Relaxed crystal structures

CsInSb4 (Fdd2), relaxed in r2SCAN+rVV10:
{"group": "Fdd2", "cell": {"a": 12.011, "b": 6.497, "c": 22.115}, "sites": [["Cs", "8a", 0, 0, 0], ["In", "8a", 0, 0, 0.3803], ["Sb", "16b", 0.3327, 0.0844, 0.0582], ["Sb", "16b", 0.2806, 0.9671, 0.9362]]}

KInSb4 (Fdd2), relaxed in r2SCAN+rVV10:
{"group": "Fdd2", "cell": {"a": 11.087, "b": 6.497, "c": 22.519}, "sites": [["K", "8a", 0, 0, 0], ["In", "8a", 0, 0, 0.3671], ["Sb", "16b", 0.3407, 0.085, 0.046], ["Sb", "16b", 0.2718, 0.9687, 0.9274]]}

LiInSb4 (F222), relaxed in r2SCAN+rVV10:
{"group": "F222", "cell": {"a": 11.946, "b": 12.257, "c": 5.034}, "sites": [["In", "4a", 0, 0, 0], ["Li", "4c", 0.25, 0.25, 0.25], ["Sb", "16k", 0.1453, 0.106, 0.6205]]}

NaInSb4 (C2), relaxed in r2SCAN+rVV10:
{"group": "C2", "cell": {"a": 11.901, "b": 5.05, "c": 6.832, "beta": 112.74}, "sites": [["In", "2a", 0, 0, 0], ["Na", "2b", 0, 0.1312, 0.5], ["Sb", "4c", 0.8922, 0.6055, 0.1836], ["Sb", "4c", 0.197, 0.3727, 0.2313]]}

NaInSb4 (C2/c), relaxed in r2SCAN+rVV10:
{"group": "C2/c", "cell": {"a": 11.94, "b": 5.06, "c": 14.937, "beta": 118.85}, "sites": [["In", "4e", 0, 0.8601, 0.25], ["Na", "4a", 0, 0, 0], ["Sb", "8f", 0.9083, 0.4736, 0.3439], ["Sb", "8f", 0.2076, 0.2385, 0.355]]}

CsInAs4 (C2), relaxed in r2SCAN+rVV10:
{"group": "C2", "cell": {"a": 10.805, "b": 4.753, "c": 7.734, "beta": 102.84}, "sites": [["In", "2a", 0, 0, 0], ["Cs", "2b", 0, 0.1087, 0.5], ["As", "4c", 0.8675, 0.6165, 0.1409], ["As", "4c", 0.1796, 0.3776, 0.1524]]}

NaTlSb4 (C2), relaxed in r2SCAN+rVV10:
{"group": "C2", "cell": {"a": 12.005, "b": 5.071, "c": 6.687, "beta": 111.1}, "sites": [["Tl", "2a", 0, 0, 0], ["Na", "2b", 0, 0.1228, 0.5], ["Sb", "4c", 0.8853, 0.5998, 0.1891], ["Sb", "4c", 0.1955, 0.3867, 0.2349]]}

CsInSb4 (C2), relaxed in r2SCAN:
{"group": "C2", "cell": {"a": 11.925, "b": 5.263, "c": 8.345, "beta": 104.68}, "sites": [["In", "2a", 0, 0, 0], ["Cs", "2b", 0, 0.1137, 0.5], ["Sb", "4c", 0.8803, 0.6192, 0.1482], ["Sb", "4c", 0.1761, 0.3681, 0.1657]]}

Cs3In2GaSb12 (C2), relaxed in r2SCAN:
{"group": "C2", "cell": {"a": 35.444, "b": 5.229, "c": 8.36, "beta": 104.96}, "sites": [["Ga", "2a", 0, 0.0012, 0], ["In", "4c", 0.3341, -0.0009, 0.0012], ["Cs", "2b", 0, 0.1297, 0.5], ["Cs", "4c", 0.3347, 0.11, 0.5014], ["Sb", "4c", 0.9635, 0.6371, 0.1437], ["Sb", "4c", 0.0556, 0.3509, 0.1598], ["Sb", "4c", 0.2939, 0.6163, 0.1487], ["Sb", "4c", 0.3938, 0.3668, 0.1681], ["Sb", "4c", 0.6256, 0.617, 0.1455], ["Sb", "4c", 0.7253, 0.368, 0.1662]]}

CsInSb4 (C2/c), relaxed in r2SCAN+rVV10:
{"group": "C2/c", "cell": {"a": 11.867, "b": 5.134, "c": 16.274, "beta": 103.07}, "sites": [["In", "4e", 0, 0.9082, 0.25], ["Cs", "4a", 0, 0, 0], ["Sb", "8f", 0.8772, 0.5192, 0.3257], ["Sb", "8f", 0.1739, 0.2819, 0.3362]]}

CsInSb3As (P1), relaxed in r2SCAN+rVV10:
{"group": "P1", "cell": {"a": 6.344, "b": 5.024, "c": 8, "alpha": 88.98, "beta": 101.86, "gamma": 66.35}, "sites": [["In", "1a", 0, 0, 0], ["Cs", "1a", -0.0298, 0.1252, 0.4859], ["As", "1a", 0.7612, 0.7432, 0.141], ["Sb", "1a", 0.2509, 0.4912, 0.8427], ["Sb", "1a", 0.3709, 0.1758, 0.1714], ["Sb", "1a", 0.6574, 0.5748, 0.8325]]}

CsInSb2As2 (C2), relaxed in r2SCAN+rVV10:
{"group": "C2", "cell": {"a": 11.37, "b": 4.904, "c": 7.902, "beta": 104.52}, "sites": [["In", "2a", 0, 0, 0], ["Cs", "2b", 0, 0.1198, 0.5], ["As", "4c", 0.8789, 0.6269, 0.1441], ["Sb", "4c", 0.1847, 0.3902, 0.1686]]}

CsInSb2As2 (C2), relaxed in r2SCAN:
{"group": "C2", "cell": {"a": 11.422, "b": 5.009, "c": 8.082, "beta": 105.52}, "sites": [["In", "2a", 0, 0, 0], ["Cs", "2b", 0, 0.1372, 0.5], ["As", "4c", 0.8805, 0.6339, 0.1412], ["Sb", "4c", 0.1858, 0.3867, 0.1627]]}

CsInSb3As (Pnma), relaxed in r2SCAN:
{"group": "Pnma", "cell": {"a": 10.933, "b": 4.231, "c": 18.868}, "sites": [["Cs", "4c", 0.6718, 0.75, 0.0574], ["In", "4c", 0.1844, 0.25, 0.1361], ["As", "4c", 0.3295, 0.75, 0.1122], ["Sb", "4c", 0.4184, 0.75, 0.2429], ["Sb", "4c", 0.5928, 0.25, 0.2221], ["Sb", "4c", 0.97, 0.25, 0.048]]}

CsInSb2As2 (C2221), relaxed in r2SCAN+rVV10:
{"group": "C222_1", "cell": {"a": 11.371, "b": 4.915, "c": 15.317}, "sites": [["In", "4b", 0, 0.8769, 0.25], ["Cs", "4a", 0.0891, 0, 0], ["As", "8c", 0.8538, 0.5049, 0.3221], ["Sb", "8c", 0.1552, 0.2666, 0.3339]]}
